Relaxed structures from a DFT study of atomic F adsorbed on bare W(110)

They can include metastable forms and reference structures, such as a clean host or a free molecule. Learned potentials proposed many of the starting structures, and made any amorphous part.

A slab (FW64), relaxed in rev-vdW-DF2 with the first 32 atoms held:
65
Lattice="10.9873 0 0 -3.6624 10.3589 0 0 0 24.0792" pbc="T T F"
W 0.916 1.295 5.016
W 3.662 1.295 5.016
W 6.409 1.295 5.016
W 9.156 1.295 5.016
W 0 3.885 5.016
W 2.747 3.885 5.016
W 5.494 3.885 5.016
W 8.24 3.885 5.016
W -0.916 6.474 5.016
W 1.831 6.474 5.016
W 4.578 6.474 5.016
W 7.325 6.474 5.016
W -1.831 9.064 5.016
W 0.916 9.064 5.016
W 3.662 9.064 5.016
W 6.409 9.064 5.016
W 0 0 7.259
W 2.747 0 7.259
W 5.494 0 7.259
W 8.24 0 7.259
W -0.916 2.59 7.259
W 1.831 2.59 7.259
W 4.578 2.59 7.259
W 7.325 2.59 7.259
W -1.831 5.179 7.259
W 0.916 5.179 7.259
W 3.662 5.179 7.259
W 6.409 5.179 7.259
W -2.747 7.77 7.259
W 0 7.77 7.259
W 2.747 7.77 7.259
W 5.494 7.77 7.259
W 0.918 1.292 9.505
W 3.669 1.286 9.506
W 6.413 1.287 9.519
W 9.162 1.291 9.508
W 0 3.885 9.509
W 2.747 3.883 9.502
W 5.491 3.885 9.493
W 8.241 3.885 9.506
W -0.916 6.474 9.508
W 1.831 6.474 9.506
W 4.582 6.474 9.493
W 7.325 6.476 9.502
W -1.834 9.067 9.506
W 0.909 9.068 9.508
W 3.659 9.072 9.519
W 6.403 9.072 9.506
W 7.34 2.649 11.641
W 2.731 7.709 11.641
W 5.474 0.029 11.73
W 10.966 0.004 11.673
W -0.904 2.596 11.671
W 1.835 2.584 11.669
W 4.591 2.599 11.666
W -1.822 5.187 11.678
W 0.907 5.171 11.678
W 3.668 5.166 11.667
W 6.403 5.192 11.667
W -0.012 7.762 11.671
W 5.48 7.759 11.666
W 8.236 7.775 11.669
W 4.597 10.329 11.73
W -0.895 10.355 11.672
F 6.867 -0.001 13.36

A slab (FW64), relaxed in vdW-DF2 with the first 32 atoms held:
65
Lattice="11.2424 0 0 -3.7475 10.5994 0 0 0 24.6384" pbc="T T F"
W 0.937 1.325 5.133
W 3.747 1.325 5.133
W 6.558 1.325 5.133
W 9.369 1.325 5.133
W 0 3.975 5.133
W 2.811 3.975 5.133
W 5.622 3.975 5.133
W 8.431 3.975 5.133
W -0.937 6.625 5.133
W 1.873 6.625 5.133
W 4.684 6.625 5.133
W 7.495 6.625 5.133
W -1.874 9.274 5.133
W 0.937 9.274 5.133
W 3.747 9.274 5.133
W 6.558 9.274 5.133
W 0 0 7.427
W 2.811 0 7.427
W 5.622 0 7.427
W 8.431 0 7.427
W -0.937 2.65 7.427
W 1.873 2.65 7.427
W 4.684 2.65 7.427
W 7.495 2.65 7.427
W -1.874 5.299 7.427
W 0.937 5.299 7.427
W 3.747 5.299 7.427
W 6.558 5.299 7.427
W -2.811 7.95 7.427
W 0 7.95 7.427
W 2.811 7.95 7.427
W 5.622 7.95 7.427
W 0.939 1.322 9.728
W 3.754 1.316 9.729
W 6.561 1.316 9.747
W 9.375 1.319 9.734
W 0 3.976 9.733
W 2.811 3.973 9.726
W 5.617 3.975 9.717
W 8.432 3.975 9.731
W -0.937 6.624 9.732
W 1.874 6.625 9.731
W 4.689 6.625 9.717
W 7.495 6.627 9.726
W -1.876 9.278 9.729
W 0.93 9.281 9.734
W 3.745 9.284 9.747
W 6.551 9.282 9.729
W 11.219 0.006 11.949
W 1.879 2.644 11.944
W -0.924 2.66 11.945
W 4.696 2.661 11.941
W 7.515 2.723 11.914
W 3.754 5.285 11.942
W 6.551 5.314 11.942
W -0.013 7.939 11.945
W 2.79 7.876 11.914
W 5.609 7.938 11.941
W 8.426 7.956 11.944
W -0.914 10.594 11.948
W 5.581 0.033 12.006
W -1.862 5.308 11.955
W 0.926 5.291 11.955
W 4.724 10.566 12.006
F 7.026 -0.001 13.657

A slab (FW64), relaxed in RPBE with the first 32 atoms held:
65
Lattice="11.0749 0 0 -3.6916 10.4415 0 0 0 24.2712" pbc="T T F"
W 0.923 1.306 5.057
W 3.691 1.306 5.057
W 6.46 1.306 5.057
W 9.229 1.306 5.057
W 0 3.916 5.057
W 2.769 3.916 5.057
W 5.538 3.916 5.057
W 8.306 3.916 5.057
W -0.923 6.526 5.057
W 1.846 6.526 5.057
W 4.615 6.526 5.057
W 7.383 6.526 5.057
W -1.846 9.136 5.057
W 0.923 9.136 5.057
W 3.691 9.136 5.057
W 6.46 9.136 5.057
W 0 0 7.317
W 2.769 0 7.317
W 5.538 0 7.317
W 8.306 0 7.317
W -0.923 2.61 7.317
W 1.846 2.61 7.317
W 4.615 2.61 7.317
W 7.384 2.61 7.317
W -1.846 5.22 7.317
W 0.923 5.22 7.317
W 3.691 5.22 7.317
W 6.46 5.22 7.317
W -2.769 7.831 7.317
W 0 7.831 7.317
W 2.769 7.831 7.317
W 5.538 7.831 7.317
W 0.924 1.303 9.584
W 3.698 1.296 9.585
W 6.464 1.297 9.599
W 9.235 1.301 9.587
W 0.001 3.916 9.588
W 2.769 3.913 9.582
W 5.534 3.915 9.572
W 8.307 3.916 9.585
W -0.924 6.525 9.586
W 1.846 6.525 9.585
W 4.618 6.526 9.572
W 7.384 6.528 9.582
W -1.848 9.139 9.585
W 0.916 9.14 9.587
W 3.688 9.144 9.599
W 6.453 9.144 9.585
W 7.398 2.673 11.733
W 2.753 7.767 11.733
W 5.519 0.027 11.827
W 11.053 0.003 11.765
W -0.911 2.617 11.762
W 1.85 2.606 11.762
W 4.628 2.62 11.757
W -1.836 5.228 11.77
W 0.914 5.213 11.77
W 3.697 5.208 11.759
W 6.454 5.233 11.759
W -0.012 7.824 11.762
W 5.524 7.821 11.757
W 8.302 7.836 11.762
W -0.902 10.438 11.764
W 4.632 10.413 11.827
F 6.922 -0.001 13.487
